Relaxed structures: Cmc21 SrBi2Ta2O9(100) on Im-3 IrP3(100)

2 cells of SrBi2Ta2O9(100) on 1 of IrP3(100), with [011] along [001]; the film is strained by +2.8% and +2.5% in the plane and −1.4% along its normal. The learned potential PET-MAD placed the film on the substrate, for up to three pairs of terminations. DFT then relaxed up to 6 Å on each side of the interface, with the rest of the substrate held and the rest of the film rigid, and the same atoms of each slab alone.

The interface (16 Bi, 24 Ir, 72 O, 72 P, 8 Sr and 16 Ta atoms), relaxed in r2SCAN+rVV10:
208
Lattice="8.0195 0 0 0 8.0195 0 0 0 64" pbc="T T F"
P 8.014 2.872 7.768
P 8.017 5.144 7.763
P 2.932 0 8.43
P 5.08 0.001 8.43
P 4.004 2.99 8.679
P 4.005 5.03 8.682
Ir 1.95 2.015 9.201
Ir 6.06 2.014 9.203
Ir 1.949 6.005 9.201
Ir 6.061 6.006 9.204
P 8.017 1.093 10.038
P 8.016 6.927 10.034
P 1.126 4.01 10.072
P 6.882 4.009 10.072
P 2.884 1.181 11.144
P 5.126 1.181 11.145
P 2.885 6.838 11.145
P 5.126 6.838 11.147
P 1.169 4.01 12.296
P 6.849 4.011 12.295
P 0.001 1.115 12.362
P 0 6.907 12.362
Ir 2.005 2.005 13.166
Ir 6.015 2.005 13.166
Ir 2.005 6.015 13.166
Ir 6.015 6.015 13.166
P 4.01 2.895 14.002
P 4.01 5.125 14.002
P 2.841 0 14.056
P 5.178 0 14.056
P 1.115 2.841 15.171
P 6.904 2.841 15.171
P 1.115 5.178 15.171
P 6.904 5.178 15.171
P 2.841 0 16.286
P 5.178 0 16.286
P 4.01 2.895 16.339
P 4.01 5.125 16.339
Ir 2.005 2.005 17.176
Ir 6.015 2.005 17.176
Ir 2.005 6.015 17.176
Ir 6.015 6.015 17.176
P 0 1.115 18.012
P 0 6.904 18.012
P 1.169 4.01 18.065
P 6.851 4.01 18.065
P 2.895 1.169 19.18
P 5.125 1.169 19.18
P 2.895 6.851 19.18
P 5.125 6.851 19.18
P 0 1.115 20.349
P 1.169 4.01 20.296
P 6.851 4.01 20.296
P 0 6.904 20.349
Ir 2.005 2.005 21.185
Ir 6.015 2.005 21.185
Ir 2.005 6.015 21.185
Ir 6.015 6.015 21.185
P 4.01 2.895 22.022
P 4.01 5.125 22.022
P 2.841 0 22.075
P 5.178 0 22.075
P 1.115 2.841 23.19
P 6.904 2.841 23.19
P 1.115 5.178 23.19
P 6.904 5.178 23.19
P 2.841 0 24.305
P 5.178 0 24.305
P 4.01 2.895 24.359
P 4.01 5.125 24.359
Ir 2.005 2.005 25.195
Ir 6.015 2.005 25.195
Ir 2.005 6.015 25.195
Ir 6.015 6.015 25.195
P 0.002 1.118 26.008
P 0.004 6.908 26.006
P 1.162 4.016 26.082
P 6.854 4.012 26.102
P 5.115 1.143 27.199
P 2.884 1.157 27.21
P 2.891 6.848 27.239
P 5.126 6.816 27.22
P 7.993 1.131 28.312
P 1.145 4.032 28.307
P 6.848 4 28.347
P 8.005 6.931 28.315
Ir 5.953 1.975 29.111
Ir 6.009 6.063 29.136
Ir 1.976 2.032 29.162
Ir 1.932 6.039 29.255
P 3.982 2.85 30.008
P 5.105 0.018 30.09
P 4.037 5.088 30.09
P 2.691 0.043 30.236
P 0.686 5.22 31.037
O 7.163 5.607 31.022
P 0.838 2.918 31.074
O 4.077 2.44 31.588
O 2.317 0.126 31.795
Bi 6.685 1.607 32.127
Bi 5.326 5.245 32.585
O 6.254 3.458 32.884
Bi 2.636 2.051 33.109
Bi 1.757 6.242 33.31
O 4.069 0.517 33.948
O 3.795 4.16 33.924
O 0.375 4.744 34.044
O 0.431 7.844 33.954
O 0.133 2.246 35.748
Ta 0.218 0.237 35.817
Ta 4.263 0.248 35.778
Ta 0.138 4.263 35.816
Ta 4.12 4.256 35.827
O 4.152 6.265 35.819
O 6.199 0.226 35.852
O 2.148 4.221 36.024
O 6.15 4.302 36.033
O 2.169 0.302 36.121
O 4.209 2.271 36.129
O 0.201 6.277 36.247
O 4.282 0.041 37.852
O 7.972 0.379 37.852
Sr 6.27 2.322 37.852
Sr 2.232 2.35 37.853
O 0.272 4.05 37.852
O 3.962 4.389 37.852
Sr 2.26 6.332 37.852
Sr 6.242 6.36 37.853
O 2.149 0.329 39.542
O 4.233 2.246 39.535
O 6.158 4.339 39.542
O 0.223 6.255 39.535
O 6.169 0.185 39.896
Ta 0.241 0.326 39.899
Ta 4.244 0.334 39.898
O 0.078 2.256 39.904
O 2.16 4.195 39.896
Ta 0.234 4.344 39.898
Ta 4.25 4.335 39.899
O 4.087 6.266 39.904
O 3.868 0.435 41.735
O 4.351 3.949 41.733
O 7.878 4.445 41.735
O 0.341 7.958 41.733
Bi 2.718 2.489 42.729
Bi 6.444 2.776 42.738
Bi 6.727 6.499 42.729
Bi 2.434 6.786 42.738
O 6.464 0.36 43.921
O 0.283 2.521 43.921
O 2.454 4.37 43.921
O 4.292 6.531 43.921
O 2.287 0.519 43.986
O 4.459 2.365 43.985
O 6.296 4.529 43.986
O 0.449 6.374 43.985
Bi 4.719 0.478 45.179
Bi 0.424 0.769 45.172
Bi 0.709 4.488 45.179
Bi 4.434 4.779 45.172
O 6.354 1.946 46.172
O 1.865 2.442 46.172
O 2.345 5.956 46.172
O 5.875 6.451 46.172
O 2.087 0.253 48.001
O 4.165 2.195 48.013
Ta 2.24 2.339 48.01
Ta 6.256 2.331 48.007
O 6.096 4.263 48.001
O 0.155 6.205 48.013
Ta 2.247 6.341 48.007
Ta 6.25 6.349 48.01
O 6.235 0.242 48.37
O 0.144 2.332 48.366
O 2.225 4.252 48.37
O 4.154 6.342 48.366
Sr 0.255 0.317 50.055
Sr 4.237 0.346 50.056
O 2.277 2.046 50.055
O 5.967 2.384 50.055
Sr 4.265 4.327 50.055
Sr 0.227 4.355 50.056
O 6.286 6.055 50.055
O 1.957 6.393 50.055
O 6.23 0.238 51.661
O 0.144 2.314 51.666
O 2.22 4.247 51.661
O 4.154 6.324 51.666
O 2.122 0.248 52.13
O 4.164 2.217 52.124
Ta 2.219 2.341 52.084
Ta 6.255 2.316 52.082
O 6.132 4.258 52.13
O 0.154 6.227 52.124
Ta 2.245 6.325 52.082
Ta 6.229 6.35 52.084
O 6.551 1.839 53.885
O 1.749 2.643 53.886
O 2.541 5.849 53.885
O 5.759 6.652 53.886
Bi 4.728 0.086 55.148
Bi 8.006 0.816 55.147
Bi 0.719 4.096 55.148
Bi 3.996 4.826 55.147
O 6.429 0.132 56.267
O 0.036 2.516 56.267
O 2.42 4.142 56.267
O 4.046 6.526 56.267

The strained slab of Cmc21 SrBi2Ta2O9(100) alone (16 Bi, 72 O, 8 Sr and 16 Ta atoms), relaxed in r2SCAN+rVV10:
112
Lattice="8.0195 0 0 0 8.0195 0 0 0 38.4" pbc="T T F"
O 2.093 0.476 6.889
O 4.432 2.15 6.887
O 6.103 4.486 6.888
O 0.422 6.159 6.887
Bi 2.737 2.07 8.002
Bi 6.024 2.791 8.002
Bi 6.746 6.08 8.002
Bi 2.014 6.801 8.003
O 3.78 0.629 9.271
O 4.581 3.83 9.271
O 7.79 4.639 9.271
O 0.571 7.84 9.271
O 6.206 0.203 11.025
O 0.149 2.251 11.019
O 2.197 4.213 11.025
O 4.159 6.261 11.019
Ta 0.271 0.302 11.072
Ta 4.257 0.325 11.071
Ta 0.247 4.334 11.071
Ta 4.28 4.312 11.072
O 2.183 0.309 11.486
O 4.266 2.237 11.491
O 6.193 4.319 11.486
O 0.256 6.247 11.491
O 4.315 0.033 13.099
O 8.005 0.371 13.099
Sr 2.265 2.343 13.1
Sr 6.303 2.315 13.099
O 0.305 4.043 13.099
O 3.995 4.381 13.099
Sr 2.293 6.325 13.099
Sr 6.275 6.353 13.1
O 2.182 0.322 14.79
O 4.266 2.238 14.782
O 6.192 4.331 14.79
O 0.256 6.248 14.782
O 6.203 0.178 15.143
Ta 0.274 0.318 15.146
Ta 4.277 0.327 15.145
O 2.193 4.187 15.143
Ta 0.267 4.337 15.145
Ta 4.284 4.328 15.146
O 0.111 2.249 15.151
O 4.121 6.259 15.151
O 3.901 0.428 16.983
O 4.384 3.941 16.98
O 7.911 4.438 16.983
O 0.374 7.951 16.98
Bi 2.751 2.482 17.976
Bi 6.477 2.769 17.986
Bi 6.761 6.491 17.976
Bi 2.467 6.779 17.986
O 6.497 0.353 19.169
O 2.32 0.512 19.233
O 4.492 2.357 19.232
O 0.316 2.514 19.168
O 2.487 4.363 19.169
O 6.33 4.522 19.233
O 0.482 6.367 19.232
O 4.326 6.523 19.168
Bi 4.752 0.471 20.426
Bi 0.457 0.761 20.419
Bi 0.742 4.481 20.426
Bi 4.467 4.771 20.419
O 6.388 1.938 21.42
O 1.899 2.434 21.42
O 2.378 5.948 21.42
O 5.909 6.444 21.42
O 2.12 0.246 23.248
O 6.13 4.255 23.248
O 4.198 2.188 23.26
Ta 2.274 2.332 23.257
Ta 6.29 2.324 23.254
O 0.189 6.197 23.26
Ta 2.28 6.334 23.254
Ta 6.283 6.341 23.257
O 6.268 0.235 23.617
O 0.177 2.325 23.613
O 2.258 4.245 23.617
O 4.187 6.334 23.613
Sr 0.288 0.31 25.302
Sr 4.27 0.338 25.303
O 2.31 2.038 25.302
O 6 2.376 25.302
Sr 0.261 4.348 25.303
Sr 4.298 4.32 25.302
O 6.32 6.048 25.302
O 1.99 6.386 25.302
O 6.263 0.23 26.908
O 0.178 2.306 26.914
O 2.254 4.24 26.908
O 4.187 6.316 26.914
Ta 2.252 2.333 27.331
Ta 6.288 2.308 27.329
Ta 2.278 6.318 27.329
Ta 6.262 6.343 27.331
O 2.155 0.241 27.377
O 4.197 2.21 27.371
O 6.165 4.251 27.377
O 0.187 6.22 27.371
O 6.584 1.832 29.133
O 1.782 2.635 29.133
O 2.574 5.842 29.133
O 5.792 6.645 29.133
Bi 4.762 0.079 30.396
Bi 0.019 0.809 30.394
Bi 0.752 4.089 30.396
Bi 4.029 4.819 30.394
O 6.463 0.125 31.514
O 0.069 2.509 31.515
O 2.453 4.134 31.514
O 4.079 6.519 31.515
